Relaxed structures from a DFT study of these cases:
- interstitial F in Ag (Fm-3m)
- a neutral Ag vacancy in Ag (Fm-3m)
- F trapped at a vacancy in Ag (Fm-3m)
- F migration by the interstitial mechanism in Ag (Fm-3m)

They can include metastable forms, forms that only their symmetry keeps from distorting, and reference structures, such as a clean host or a free molecule. Many lattices were held, and may come from another functional. Learned potentials proposed many of the starting structures, and made any amorphous part.

A free molecule (2 F atoms), relaxed in r2SCAN:
2
pbc="F F F"
F 0 0 0.7
F 0 0 -0.7

A free molecule (2 F atoms), relaxed in PBEsol:
2
pbc="F F F"
F 0 0 0.699
F 0 0 -0.699

A free molecule (2 H atoms), relaxed in r2SCAN:
2
pbc="F F F"
H 0 0 0.372
H 0 0 -0.372

A free molecule (2 H atoms), relaxed in PBEsol:
2
pbc="F F F"
H 0 0 0.38
H 0 0 -0.38

A free molecule (1 F and 1 H atoms), relaxed in r2SCAN:
2
pbc="F F F"
F 0 0 0.461
H 0 0 -0.461

A free molecule (1 F and 1 H atoms), relaxed in PBEsol:
2
pbc="F F F"
F 0 0 0.466
H 0 0 -0.466

A supercell (108 Ag and 1 F atoms), relaxed in r2SCAN:
109
Lattice="0 -12.3139 0 -12.3139 0 0 0 0 -12.3139" pbc="T T T"
Ag -7.932 -10.262 -10.265
Ag -4.105 -10.263 -10.262
Ag -0.269 -10.262 -10.262
Ag -6.119 -8.161 -10.262
Ag -2.089 -8.163 -10.262
Ag -10.263 -7.935 -10.264
Ag -8.161 -6.12 -10.262
Ag -4.104 -6.137 -10.262
Ag -0.049 -6.12 -10.262
Ag -10.262 -4.106 -10.262
Ag -6.136 -4.105 -10.262
Ag -2.072 -4.105 -10.262
Ag -8.162 -2.091 -10.262
Ag -4.104 -2.074 -10.262
Ag -0.048 -2.091 -10.262
Ag -10.262 -0.271 -10.263
Ag -6.118 -0.051 -10.262
Ag -2.089 -0.048 -10.262
F -10.257 -10.259 -10.249
Ag -6.119 -10.263 -8.161
Ag -2.089 -10.262 -8.162
Ag -8.207 -8.208 -8.207
Ag -4.104 -8.2 -8.199
Ag -0.002 -8.207 -8.206
Ag -10.262 -6.12 -8.162
Ag -6.147 -6.148 -8.196
Ag -2.063 -6.147 -8.195
Ag -8.199 -4.106 -8.199
Ag -4.105 -4.106 -8.194
Ag -0.011 -4.106 -8.199
Ag -10.262 -2.09 -8.162
Ag -6.147 -2.064 -8.195
Ag -2.062 -2.063 -8.195
Ag -8.207 -0.002 -8.207
Ag -4.104 -0.012 -8.198
Ag -0.002 -0.003 -8.206
Ag -10.264 -10.263 -7.926
Ag -4.105 -6.151 -6.15
Ag -6.15 -4.106 -6.151
Ag -2.06 -4.105 -6.15
Ag -4.105 -2.061 -6.15
Ag -8.159 -10.263 -6.118
Ag -4.104 -10.262 -6.136
Ag -0.051 -10.262 -6.117
Ag -10.262 -8.16 -6.117
Ag -6.147 -8.196 -6.147
Ag -2.063 -8.196 -6.147
Ag -8.195 -6.148 -6.147
Ag -0.014 -6.147 -6.147
Ag -10.262 -4.105 -6.137
Ag -8.195 -2.064 -6.147
Ag -0.015 -2.064 -6.147
Ag -10.262 -0.052 -6.117
Ag -6.146 -0.015 -6.147
Ag -2.062 -0.015 -6.147
Ag -10.262 -10.263 -4.106
Ag -6.136 -10.262 -4.104
Ag -2.073 -10.263 -4.104
Ag -8.199 -8.2 -4.104
Ag -4.104 -8.194 -4.105
Ag -0.011 -8.199 -4.104
Ag -6.15 -6.151 -4.105
Ag -2.06 -6.151 -4.105
Ag -10.262 -6.137 -4.103
Ag -8.194 -4.106 -4.105
Ag -4.105 -4.106 -4.105
Ag -0.016 -4.105 -4.105
Ag -10.262 -2.074 -4.104
Ag -6.15 -2.061 -4.105
Ag -2.06 -2.06 -4.105
Ag -8.198 -0.012 -4.104
Ag -4.104 -0.017 -4.105
Ag -0.011 -0.012 -4.104
Ag -8.163 -10.263 -2.089
Ag -4.104 -10.263 -2.073
Ag -0.046 -10.262 -2.089
Ag -10.261 -8.164 -2.089
Ag -6.146 -8.196 -2.063
Ag -2.062 -8.196 -2.062
Ag -4.105 -6.151 -2.06
Ag -8.195 -6.148 -2.063
Ag -0.014 -6.148 -2.062
Ag -10.262 -4.105 -2.073
Ag -6.15 -4.105 -2.06
Ag -2.059 -4.106 -2.06
Ag -8.195 -2.063 -2.062
Ag -4.105 -2.06 -2.06
Ag -0.014 -2.063 -2.062
Ag -10.261 -0.047 -2.089
Ag -6.146 -0.015 -2.062
Ag -2.062 -0.015 -2.062
Ag -10.262 -10.263 -0.265
Ag -6.118 -10.262 -0.05
Ag -2.09 -10.262 -0.048
Ag -8.206 -8.207 -0.003
Ag -4.104 -8.199 -0.011
Ag -0.002 -8.207 -0.003
Ag -10.262 -6.119 -0.05
Ag -6.146 -6.148 -0.015
Ag -2.062 -6.148 -0.015
Ag -8.198 -4.106 -0.011
Ag -4.104 -4.106 -0.017
Ag -0.011 -4.105 -0.011
Ag -10.261 -2.091 -0.048
Ag -6.146 -2.063 -0.015
Ag -2.062 -2.063 -0.015
Ag -8.206 -0.004 -0.002
Ag -4.104 -0.012 -0.011
Ag -0.003 -0.004 -0.003

A supercell (107 Ag atoms), relaxed in r2SCAN:
107
Lattice="0 -12.3139 0 -12.3139 0 0 0 0 -12.3139" pbc="T T T"
Ag -2.02 -10.288 -12.307
Ag -2.027 -2.029 -12.31
Ag -10.291 -12.312 -10.29
Ag -2.025 -12.311 -10.283
Ag -12.309 -10.282 -10.283
Ag -8.22 -10.268 -10.267
Ag -4.096 -10.267 -10.266
Ag -10.265 -8.218 -10.265
Ag -6.158 -8.213 -10.263
Ag -2.048 -8.219 -10.266
Ag -8.211 -6.158 -10.263
Ag -4.104 -6.158 -10.263
Ag 0 -6.158 -10.265
Ag -10.267 -4.097 -10.267
Ag -6.158 -4.103 -10.263
Ag -2.048 -4.097 -10.267
Ag -8.22 -2.049 -10.267
Ag -4.095 -2.048 -10.267
Ag 0.001 -2.026 -10.284
Ag -6.158 -0.001 -10.265
Ag 0.001 -12.312 -8.219
Ag -10.264 -10.266 -8.217
Ag -6.158 -10.264 -8.213
Ag -2.05 -10.266 -8.218
Ag -8.21 -8.211 -8.211
Ag -4.105 -8.212 -8.212
Ag -0.001 -8.21 -8.21
Ag -10.262 -6.158 -8.211
Ag -6.157 -6.157 -8.212
Ag -2.053 -6.158 -8.212
Ag -8.211 -4.104 -8.211
Ag -4.103 -4.103 -8.212
Ag -0.001 -4.106 -8.211
Ag -6.158 -2.053 -8.212
Ag -10.267 -2.049 -8.219
Ag -2.047 -2.048 -8.22
Ag -8.211 -0.001 -8.21
Ag -4.105 -0.002 -8.21
Ag -8.211 -10.263 -6.157
Ag -4.104 -10.263 -6.158
Ag -0.001 -10.264 -6.158
Ag -10.262 -8.211 -6.157
Ag -6.157 -8.212 -6.157
Ag -2.054 -8.211 -6.158
Ag -8.211 -6.157 -6.157
Ag -4.104 -6.157 -6.157
Ag -0.002 -6.158 -6.157
Ag -10.263 -4.104 -6.158
Ag -6.157 -4.103 -6.157
Ag -2.053 -4.103 -6.157
Ag -8.212 -2.053 -6.158
Ag -4.103 -2.053 -6.157
Ag -0.001 -2.051 -6.158
Ag -10.264 -0.001 -6.158
Ag -6.158 -0.002 -6.158
Ag -2.05 -0.001 -6.158
Ag -10.266 -10.266 -4.097
Ag -6.157 -10.264 -4.102
Ag -2.049 -10.267 -4.098
Ag -8.21 -8.211 -4.104
Ag -4.104 -8.212 -4.103
Ag -0.002 -8.21 -4.105
Ag -10.262 -6.158 -4.103
Ag -6.157 -6.157 -4.103
Ag -2.053 -6.158 -4.102
Ag -8.211 -4.104 -4.103
Ag -4.103 -4.102 -4.102
Ag -0.001 -4.106 -4.104
Ag -6.157 -2.053 -4.102
Ag -10.267 -2.049 -4.097
Ag -2.047 -2.047 -4.095
Ag -8.21 -0.001 -4.104
Ag -4.105 -0.002 -4.106
Ag 0.001 0.001 -4.098
Ag -6.157 -8.213 -2.052
Ag -8.211 -6.158 -2.052
Ag -4.103 -6.158 -2.052
Ag -0.001 -6.158 -2.05
Ag -6.157 -4.102 -2.052
Ag -2.024 -12.309 -2.029
Ag -8.219 -10.268 -2.049
Ag -4.095 -10.268 -2.048
Ag -0.002 -10.284 -2.03
Ag -10.266 -8.219 -2.05
Ag -2.049 -8.22 -2.048
Ag -10.267 -4.097 -2.048
Ag -2.048 -4.095 -2.046
Ag -12.31 -2.028 -2.03
Ag -8.221 -2.048 -2.047
Ag -4.093 -2.046 -2.046
Ag -10.29 0.001 -2.027
Ag -6.157 -0.001 -2.05
Ag -10.293 -10.29 -0.003
Ag -6.158 -10.266 -0.001
Ag -12.312 -8.22 0
Ag -8.211 -8.213 -0.001
Ag -4.104 -8.212 0
Ag -10.264 -6.159 -0.001
Ag -6.158 -6.159 -0.001
Ag -2.05 -6.16 -0.001
Ag -8.211 -4.105 -0.001
Ag -4.106 -4.107 0
Ag 0 -4.098 0
Ag -10.291 -2.028 0
Ag -6.157 -2.05 0
Ag -8.222 0 0
Ag -4.095 0 0.001
